Relaxed structures from a DFT study of these cases:
- the etch step (*Si)2(*SiH)GeH + Cl2(g) → (*Si)2GeHCl + *SiHCl (Cl2 breaking the Ge-Si dimer bond) on Si0.5Ge0.5(100)-(2×1), with one H on each dimer atom
- the etch step Cl2(g) → Cl (on a further Ge) + Cl (on a further Si), with the surface's Ge-Si parted (the first reaction of Cl2 near the Ge-Si dimer bond of (*Si)2(*SiH)GeH) on Si0.5Ge0.5(100)-(2×1), with one H on each dimer atom

They can include metastable forms and reference structures, such as a clean host or a free molecule. Learned potentials proposed many of the starting structures, and made any amorphous part.

A slab (Cl2Ge28H24Si28), relaxed in r2SCAN+rVV10 with the first 32 atoms held:
82
Lattice="11.0667 0 0 0 11.0667 0 0 0 27.5" pbc="T T F"
H 3.598 0.842 6.015
H 9.121 0.841 6.005
H 4.704 1.916 6.021
H 10.257 1.954 6.036
H 0.807 3.582 6.037
H 6.372 3.599 6.017
H 1.93 4.685 6.029
H 7.483 4.721 6.046
H 9.133 6.326 6.044
H 3.584 6.371 6
H 4.724 7.489 6.036
H 10.237 7.505 6.044
H 0.831 9.102 6.049
H 6.342 9.119 6.042
H 1.928 10.234 6.017
H 7.467 10.225 6.018
Ge 2.767 0 6.959
Ge 8.3 0 6.959
Si 0 2.767 6.959
Ge 5.533 2.767 6.959
Ge 2.767 5.533 6.959
Si 8.3 5.533 6.959
Si 0 8.3 6.959
Si 5.533 8.3 6.959
Si 1.383 1.383 8.343
Ge 6.917 1.383 8.343
Si 4.15 4.15 8.343
Ge 9.683 4.15 8.343
Si 1.383 6.917 8.343
Si 6.917 6.917 8.343
Ge 4.15 9.683 8.343
Ge 9.683 9.683 8.343
Si 2.724 2.808 9.674
Si 0.05 5.514 9.702
Ge 5.532 5.534 9.721
Ge 2.754 8.278 9.742
Si 8.259 8.303 9.688
Si 5.551 11.046 9.714
Ge 11.065 0.044 9.761
Ge 8.333 2.74 9.787
Ge 4.12 1.384 10.982
Ge 9.665 6.9 10.986
Si 1.368 4.13 11.134
Si 6.933 4.164 11.058
Si 1.394 9.698 11.058
Si 9.715 1.397 11.23
Ge 4.163 6.92 11.223
Ge 6.908 9.667 11.169
Ge 5.535 2.775 12.362
Si 8.278 5.545 12.355
Ge 11.051 8.321 12.368
Si 2.767 11.059 12.352
Si 0.035 2.768 12.575
Ge 2.73 5.492 12.617
Si 5.544 8.302 12.642
Ge 8.341 11.056 12.639
Si 1.459 1.294 13.815
Ge 9.632 4.241 13.844
Si 4.097 9.787 13.83
Ge 6.83 1.44 13.929
Ge 4.229 4.077 13.946
Si 6.996 6.839 13.85
Ge 1.281 6.977 13.936
Si 9.779 9.604 13.919
Si 4.996 0.465 15.113
Ge 3.256 2.182 15.144
Si 6.068 5.075 15.113
Si 10.52 6.038 15.147
Ge 8.803 7.779 15.137
Ge 2.257 8.894 15.091
Si 0.504 10.608 15.066
Ge 7.781 3.324 15.154
H 5.346 0.044 16.501
H 5.722 5.484 16.506
H 10.846 5.599 16.532
H 0.178 11.021 16.461
H 2.827 2.522 16.579
H 8.188 2.97 16.593
H 8.373 8.151 16.562
H 2.681 8.572 16.555
Cl 0.892 8.127 17.915
Cl 10.466 7.639 19.202

A slab (Cl2Ge28H24Si28), relaxed in r2SCAN+rVV10 with the first 32 atoms held:
82
Lattice="11.0667 0 0 0 11.0667 0 0 0 27.5" pbc="T T F"
H 3.598 0.842 6.015
H 9.121 0.841 6.005
H 4.704 1.916 6.021
H 10.257 1.954 6.036
H 0.807 3.582 6.037
H 6.372 3.599 6.017
H 1.93 4.685 6.029
H 7.483 4.721 6.046
H 9.133 6.326 6.044
H 3.584 6.371 6
H 4.724 7.489 6.036
H 10.237 7.505 6.044
H 0.831 9.102 6.049
H 6.342 9.119 6.042
H 1.928 10.234 6.017
H 7.467 10.225 6.018
Ge 2.767 0 6.959
Ge 8.3 0 6.959
Si 0 2.767 6.959
Ge 5.533 2.767 6.959
Ge 2.767 5.533 6.959
Si 8.3 5.533 6.959
Si 0 8.3 6.959
Si 5.533 8.3 6.959
Si 1.383 1.383 8.343
Ge 6.917 1.383 8.343
Si 4.15 4.15 8.343
Ge 9.683 4.15 8.343
Si 1.383 6.917 8.343
Si 6.917 6.917 8.343
Ge 4.15 9.683 8.343
Ge 9.683 9.683 8.343
Si 2.724 2.807 9.674
Si 0.05 5.514 9.702
Ge 5.532 5.534 9.72
Ge 2.754 8.278 9.742
Si 8.259 8.303 9.688
Si 5.55 11.046 9.714
Ge 11.065 0.045 9.761
Ge 8.332 2.74 9.787
Ge 4.12 1.384 10.983
Ge 9.664 6.9 10.986
Si 1.368 4.13 11.134
Si 6.932 4.164 11.057
Si 1.394 9.699 11.058
Si 9.715 1.397 11.229
Ge 4.163 6.92 11.223
Ge 6.908 9.667 11.169
Ge 5.536 2.775 12.363
Si 8.276 5.545 12.354
Ge 11.05 8.322 12.367
Si 2.766 11.059 12.353
Si 0.035 2.768 12.575
Ge 2.731 5.492 12.616
Si 5.544 8.303 12.642
Ge 8.341 11.057 12.639
Si 1.458 1.294 13.816
Ge 9.631 4.241 13.842
Si 6.995 6.839 13.849
Si 4.097 9.787 13.831
Ge 6.83 1.442 13.932
Ge 4.229 4.077 13.947
Ge 1.28 6.976 13.934
Si 9.778 9.604 13.918
Si 4.996 0.466 15.114
Ge 3.256 2.182 15.144
Si 6.067 5.077 15.115
Si 10.519 6.038 15.145
Ge 8.802 7.779 15.135
Ge 2.255 8.893 15.09
Si 0.502 10.607 15.066
Ge 7.781 3.326 15.157
H 5.346 0.045 16.502
H 5.723 5.488 16.507
H 10.844 5.594 16.528
H 0.176 11.018 16.461
H 2.826 2.523 16.579
H 8.192 2.982 16.597
H 8.371 8.152 16.56
H 2.682 8.57 16.552
Cl 0.894 8.107 17.906
Cl 10.485 7.58 19.2

A slab (Cl2Ge28H24Si28), relaxed in r2SCAN+rVV10 with the first 32 atoms held:
82
Lattice="11.0667 0 0 0 11.0667 0 0 0 27.5" pbc="T T F"
H 3.598 0.842 6.015
H 9.121 0.841 6.005
H 4.704 1.916 6.021
H 10.257 1.954 6.036
H 0.807 3.582 6.037
H 6.372 3.599 6.017
H 1.93 4.685 6.029
H 7.483 4.721 6.046
H 9.133 6.326 6.044
H 3.584 6.371 6
H 4.724 7.489 6.036
H 10.237 7.505 6.044
H 0.831 9.102 6.049
H 6.342 9.119 6.042
H 1.928 10.234 6.017
H 7.467 10.225 6.018
Ge 2.767 0 6.959
Ge 8.3 0 6.959
Si 0 2.767 6.959
Ge 5.533 2.767 6.959
Ge 2.767 5.533 6.959
Si 8.3 5.533 6.959
Si 0 8.3 6.959
Si 5.533 8.3 6.959
Si 1.383 1.383 8.343
Ge 6.917 1.383 8.343
Si 4.15 4.15 8.343
Ge 9.683 4.15 8.343
Si 1.383 6.917 8.343
Si 6.917 6.917 8.343
Ge 4.15 9.683 8.343
Ge 9.683 9.683 8.343
Si 2.724 2.808 9.674
Si 0.05 5.513 9.703
Ge 5.533 5.533 9.721
Ge 2.752 8.278 9.742
Si 8.26 8.302 9.688
Si 5.551 11.046 9.714
Ge 11.064 0.046 9.761
Ge 8.333 2.739 9.786
Ge 4.119 1.385 10.981
Ge 9.665 6.9 10.987
Si 1.368 4.129 11.135
Si 6.935 4.162 11.057
Si 1.392 9.7 11.058
Si 9.716 1.398 11.231
Ge 4.161 6.919 11.221
Ge 6.91 9.666 11.168
Ge 5.536 2.775 12.362
Si 8.282 5.539 12.354
Ge 11.049 8.325 12.369
Si 2.772 11.054 12.35
Si 0.034 2.769 12.581
Ge 2.727 5.493 12.618
Si 5.54 8.304 12.635
Ge 8.342 11.059 12.639
Si 1.468 1.296 13.813
Si 6.99 6.834 13.835
Si 4.088 9.776 13.829
Ge 6.829 1.44 13.93
Ge 4.228 4.076 13.944
Ge 9.633 4.243 13.858
Ge 1.282 6.986 13.934
Si 9.773 9.604 13.924
Si 0.527 10.586 15.049
Si 4.998 0.455 15.108
Ge 3.264 2.178 15.145
Si 6.066 5.077 15.11
Si 10.519 6.056 15.148
Ge 8.783 7.778 15.128
Ge 2.281 8.871 15.119
Ge 7.777 3.323 15.16
H 0.202 11.041 16.446
H 5.347 0.039 16.498
H 5.719 5.492 16.501
H 10.86 5.656 16.544
H 8.315 8.134 16.544
H 2.829 2.517 16.579
H 8.182 2.97 16.6
H 2.685 8.545 16.563
Cl 10.831 9.229 17.914
Cl 10.319 7.753 19.194

A slab (Cl2Ge28H24Si28), relaxed in r2SCAN+rVV10 with the first 32 atoms held:
82
Lattice="11.0667 0 0 0 11.0667 0 0 0 27.5" pbc="T T F"
H 3.598 0.842 6.015
H 9.121 0.841 6.005
H 4.704 1.916 6.021
H 10.257 1.954 6.036
H 0.807 3.582 6.037
H 6.372 3.599 6.017
H 1.93 4.685 6.029
H 7.483 4.721 6.046
H 9.133 6.326 6.044
H 3.584 6.371 6
H 4.724 7.489 6.036
H 10.237 7.505 6.044
H 0.831 9.102 6.049
H 6.342 9.119 6.042
H 1.928 10.234 6.017
H 7.467 10.225 6.018
Ge 2.767 0 6.959
Ge 8.3 0 6.959
Si 0 2.767 6.959
Ge 5.533 2.767 6.959
Ge 2.767 5.533 6.959
Si 8.3 5.533 6.959
Si 0 8.3 6.959
Si 5.533 8.3 6.959
Si 1.383 1.383 8.343
Ge 6.917 1.383 8.343
Si 4.15 4.15 8.343
Ge 9.683 4.15 8.343
Si 1.383 6.917 8.343
Si 6.917 6.917 8.343
Ge 4.15 9.683 8.343
Ge 9.683 9.683 8.343
Si 2.724 2.808 9.674
Si 0.05 5.512 9.704
Ge 5.532 5.534 9.72
Ge 2.752 8.279 9.741
Si 8.26 8.303 9.688
Si 5.55 11.047 9.715
Ge 11.065 0.045 9.76
Ge 8.334 2.74 9.786
Ge 4.117 1.385 10.983
Ge 9.668 6.902 10.988
Si 1.367 4.128 11.137
Si 6.933 4.162 11.056
Si 1.395 9.702 11.057
Si 9.715 1.397 11.229
Ge 4.16 6.919 11.22
Ge 6.909 9.667 11.169
Ge 5.536 2.775 12.362
Si 8.277 5.546 12.352
Ge 11.056 8.324 12.369
Si 2.767 11.06 12.353
Si 0.039 2.759 12.581
Ge 2.728 5.492 12.618
Si 5.535 8.307 12.635
Ge 8.344 11.058 12.639
Si 1.458 1.282 13.827
Ge 9.622 4.228 13.843
Si 6.983 6.838 13.837
Si 4.081 9.778 13.828
Ge 6.828 1.438 13.931
Ge 4.226 4.073 13.944
Ge 1.295 6.991 13.939
Si 9.785 9.608 13.919
Si 4.994 0.455 15.107
Ge 3.259 2.176 15.145
Si 6.061 5.078 15.11
Si 10.507 6.057 15.11
Ge 8.783 7.787 15.116
Ge 2.279 8.881 15.132
Si 0.514 10.587 15.086
Ge 7.77 3.324 15.161
H 5.353 0.039 16.494
H 5.718 5.493 16.502
H 10.825 5.617 16.514
H 8.354 8.143 16.545
H 0.169 11.002 16.477
H 2.836 2.522 16.581
H 8.187 2.986 16.601
H 2.718 8.556 16.565
Cl 0.199 7.435 17.948
Cl 0.685 8.931 19.216

A slab (Cl2Ge28H24Si28), relaxed in r2SCAN+rVV10 with the first 32 atoms held:
82
Lattice="11.0667 0 0 0 11.0667 0 0 0 27.5" pbc="T T F"
H 3.598 0.842 6.015
H 9.121 0.841 6.006
H 4.704 1.916 6.021
H 10.257 1.954 6.036
H 0.807 3.582 6.037
H 6.372 3.599 6.017
H 1.93 4.685 6.029
H 7.483 4.721 6.046
H 9.133 6.326 6.044
H 3.584 6.371 6
H 4.724 7.488 6.036
H 10.237 7.505 6.044
H 0.831 9.102 6.049
H 6.342 9.119 6.042
H 1.928 10.234 6.017
H 7.467 10.225 6.018
Ge 2.767 0 6.959
Ge 8.3 0 6.959
Si 0 2.767 6.959
Ge 5.533 2.767 6.959
Ge 2.767 5.533 6.959
Si 8.3 5.533 6.959
Si 0 8.3 6.959
Si 5.533 8.3 6.959
Si 1.383 1.383 8.343
Ge 6.917 1.383 8.343
Si 4.15 4.15 8.343
Ge 9.683 4.15 8.343
Si 1.383 6.917 8.343
Si 6.917 6.917 8.343
Ge 4.15 9.683 8.343
Ge 9.683 9.683 8.343
Si 2.726 2.805 9.675
Si 0.053 5.509 9.709
Ge 5.554 5.526 9.718
Ge 2.727 8.288 9.74
Si 8.256 8.306 9.692
Si 5.551 11.044 9.718
Ge 0.005 0.024 9.756
Ge 8.322 2.765 9.785
Ge 4.117 1.381 10.987
Ge 9.661 6.901 10.989
Si 1.374 4.124 11.138
Si 6.958 4.195 11.107
Si 1.359 9.672 11.105
Si 9.72 1.404 11.17
Ge 4.159 6.92 11.162
Ge 6.908 9.666 11.182
Ge 5.539 2.784 12.363
Si 8.326 5.585 12.434
Ge 10.998 8.281 12.445
Si 2.76 11.047 12.357
Si 0.031 2.726 12.542
Ge 8.364 0.04 12.598
Ge 2.766 5.505 12.579
Si 5.495 8.281 12.607
Si 1.46 1.284 13.82
Si 4.074 9.768 13.832
Ge 6.834 1.447 13.919
Ge 4.231 4.08 13.943
Ge 9.657 4.179 13.853
Si 6.924 6.84 13.867
Ge 1.334 6.968 13.932
Si 9.778 9.685 13.937
H 6.878 9.713 14.999
Si 4.999 0.455 15.095
Ge 3.266 2.176 15.134
Si 6.061 5.058 15.149
Ge 7.97 8.622 15.1
Ge 2.272 8.874 15.146
Si 0.528 10.605 15.109
Ge 7.784 3.311 15.182
Si 0.164 5.342 15.206
H 1.173 4.336 15.641
H 5.342 0.054 16.49
H 5.71 5.462 16.539
H 0.191 11.023 16.498
H 2.842 2.513 16.57
H 8.184 2.956 16.62
H 2.68 8.534 16.585
Cl 10.379 6.086 16.925
Cl 8.067 8.444 17.265

A slab (Cl2Ge28H24Si28), relaxed in r2SCAN+rVV10 with the first 32 atoms held:
82
Lattice="11.0667 0 0 0 11.0667 0 0 0 27.5" pbc="T T F"
H 3.598 0.842 6.015
H 9.121 0.841 6.005
H 4.704 1.916 6.021
H 10.257 1.954 6.036
H 0.807 3.582 6.037
H 6.372 3.599 6.017
H 1.93 4.685 6.029
H 7.483 4.721 6.046
H 9.133 6.326 6.044
H 3.584 6.371 6
H 4.724 7.489 6.036
H 10.237 7.505 6.044
H 0.831 9.102 6.049
H 6.342 9.119 6.042
H 1.928 10.234 6.017
H 7.467 10.225 6.018
Ge 2.767 0 6.959
Ge 8.3 0 6.959
Si 0 2.767 6.959
Ge 5.533 2.767 6.959
Ge 2.767 5.533 6.959
Si 8.3 5.533 6.959
Si 0 8.3 6.959
Si 5.533 8.3 6.959
Si 1.383 1.383 8.343
Ge 6.917 1.383 8.343
Si 4.15 4.15 8.343
Ge 9.683 4.15 8.343
Si 1.383 6.917 8.343
Si 6.917 6.917 8.343
Ge 4.15 9.683 8.343
Ge 9.683 9.683 8.343
Si 2.727 2.806 9.675
Si 0.054 5.509 9.707
Ge 5.548 5.528 9.717
Ge 2.73 8.286 9.742
Si 8.257 8.306 9.689
Si 5.549 11.047 9.716
Ge 0.003 0.03 9.756
Ge 8.324 2.763 9.787
Ge 4.118 1.383 10.988
Ge 9.662 6.9 10.983
Si 1.375 4.123 11.138
Si 6.95 4.191 11.1
Si 1.365 9.682 11.096
Si 9.723 1.408 11.181
Ge 4.156 6.915 11.172
Ge 6.907 9.666 11.174
Ge 5.539 2.781 12.366
Si 8.318 5.581 12.415
Ge 11.009 8.286 12.424
Si 2.763 11.05 12.358
Ge 8.362 0.033 12.595
Si 0.043 2.729 12.554
Ge 2.766 5.49 12.59
Si 5.502 8.285 12.603
Si 1.467 1.281 13.829
Ge 9.657 4.182 13.836
Si 4.081 9.764 13.827
Ge 6.841 1.441 13.918
Si 6.932 6.845 13.856
Ge 1.34 6.966 13.916
Si 9.781 9.675 13.922
Ge 4.233 4.072 13.956
Si 5.009 0.446 15.086
Ge 3.279 2.161 15.143
Si 6.068 5.063 15.143
Ge 8.029 8.568 15.129
Ge 2.276 8.871 15.132
Si 0.527 10.598 15.104
Ge 7.789 3.314 15.167
Si 10.923 5.647 15.202
H 6.942 9.653 15.286
H 9.989 6.518 15.952
H 5.345 0.051 16.484
H 5.724 5.469 16.534
H 0.18 11.011 16.493
H 2.9 2.45 16.598
H 8.203 2.967 16.604
Cl 0.897 4.562 16.631
H 2.678 8.523 16.571
Cl 8.414 8.104 17.228

A slab (Cl2Ge28H24Si28), relaxed in r2SCAN+rVV10 with the first 32 atoms held:
82
Lattice="11.0667 0 0 0 11.0667 0 0 0 27.5" pbc="T T F"
H 3.598 0.842 6.015
H 9.121 0.841 6.005
H 4.704 1.916 6.021
H 10.257 1.954 6.036
H 0.807 3.582 6.037
H 6.372 3.599 6.017
H 1.93 4.685 6.029
H 7.483 4.721 6.046
H 9.133 6.326 6.044
H 3.584 6.371 6
H 4.724 7.489 6.036
H 10.237 7.505 6.044
H 0.831 9.102 6.049
H 6.342 9.119 6.042
H 1.928 10.234 6.017
H 7.467 10.225 6.018
Ge 2.767 0 6.959
Ge 8.3 0 6.959
Si 0 2.767 6.959
Ge 5.533 2.767 6.959
Ge 2.767 5.533 6.959
Si 8.3 5.533 6.959
Si 0 8.3 6.959
Si 5.533 8.3 6.959
Si 1.383 1.383 8.343
Ge 6.917 1.383 8.343
Si 4.15 4.15 8.343
Ge 9.683 4.15 8.343
Si 1.383 6.917 8.343
Si 6.917 6.917 8.343
Ge 4.15 9.683 8.343
Ge 9.683 9.683 8.343
Si 2.724 2.807 9.677
Si 0.054 5.509 9.707
Ge 5.556 5.525 9.72
Ge 2.731 8.287 9.738
Si 8.255 8.306 9.692
Si 5.548 11.048 9.715
Ge 0.007 0.022 9.758
Ge 8.324 2.763 9.783
Ge 4.116 1.382 10.986
Ge 9.664 6.899 10.986
Si 1.37 4.127 11.143
Si 6.963 4.19 11.107
Si 1.366 9.669 11.104
Si 9.718 1.402 11.169
Ge 4.159 6.92 11.162
Ge 6.902 9.67 11.174
Ge 5.541 2.782 12.361
Si 8.327 5.585 12.43
Ge 11.004 8.277 12.441
Si 2.761 11.048 12.357
Si 0.02 2.73 12.544
Ge 8.351 0.041 12.591
Ge 2.761 5.516 12.582
Si 5.492 8.292 12.6
Si 1.456 1.285 13.812
Si 6.923 6.851 13.844
Si 4.074 9.771 13.834
Ge 6.832 1.447 13.925
Ge 4.231 4.084 13.933
Ge 9.647 4.185 13.869
Si 9.771 9.687 13.909
Ge 1.328 6.976 13.955
Si 4.996 0.457 15.096
Ge 3.265 2.178 15.124
Si 6.055 5.074 15.137
Ge 8.061 8.536 15.117
Si 0.517 10.608 15.096
Ge 7.77 3.321 15.183
H 1.357 4.171 15.168
Si 0.294 5.213 15.175
Ge 2.269 8.886 15.151
H 6.985 9.599 15.417
H 5.333 0.06 16.493
H 5.697 5.485 16.524
H 0.168 11.03 16.482
H 2.841 2.517 16.559
H 8.173 2.968 16.621
H 2.675 8.551 16.592
Cl 8.635 7.891 17.11
Cl 10.972 5.477 17.177
